Computed properties of La6Pt4NiAuIn6 (P-62m)

This crystal was modelled from La3Pt2NiIn3 (P-62m; itself a constructed crystal) by replacing 50% of the Ni by Au in an ordered pattern.

Method
Our DFT code relaxed the cell in r2SCAN, with our DFT code's soft PAW datasets, plane waves to 500 eV, Gaussian smearing of 0.1 eV. A copy was also relaxed with the hybrid HSE06 (our DFT code), PBEsol (our DFT code) and the machine-learned potential PET-OMat-S.

Computing times, on virtual CPUs of a shared AMD EPYC server
Method | k-points | One run
r2SCAN (our DFT code) | 5×5×4 | 79 s on 2 CPUs
r2SCAN (VASP) | 5×5×4 | not given
PBEsol (our DFT code) | 5×5×4 | 98 s on 1 CPU
v2-sregTM (VASP) | 5×5×4 | not given
r2SCAN+rVV10 (our DFT code) | 5×5×4 | 65 s on 2 CPUs
HSE06 (our DFT code) | 5×5×4 | 76 s on 12 CPUs
PET-OMat-S | n/a | under 1 s on 1 CPU
One run is the wall time to compute the 18-atom cell from scratch, at fixed geometry with those k-points, plus any analysis of its bands, orbitals and charges, which differs between methods.

The properties listed below are for a state with no moment on Ni. HSE06 tends to make a metal's bands too wide and its moments too large, so a GGA is often nearer to measurement. The density of states is a broadened average over interpolated bands, and can be 20% or more from the value at the Fermi level itself.

Properties
Method | Formation energy (eV/atom) | Volume per atom (Å³) | Bulk modulus (GPa) | Density of states within 0.4 eV of E_F (states/eV per atom)
r2SCAN | −0.980 | 23.92 | n/a | 0.63
HSE06 | −0.996 | 23.89 | n/a | 0.55
PBEsol | −0.872 | 23.10 | 92 | 0.64
PET-OMat-S | −0.886 | 24.34 | 78 | n/a

It has no band gap in r2SCAN. It has none in HSE06 either.

Stability
At 0 K, PBEsol finds no imaginary vibration at the zone centre.

Structure
Hexagonal, P-62m (No. 189), with a = 7.720 Å, c = 8.342 Å
Au 1a (0, 0, 0)
Ni 1b (0, 0, 1/2)
In 6i (0, 0.7583, 0.262)
La 3f (0, 0.4229, 0), 3g (0, 0.4130, 1/2)
Pt 4h (1/3, 2/3, 0.249)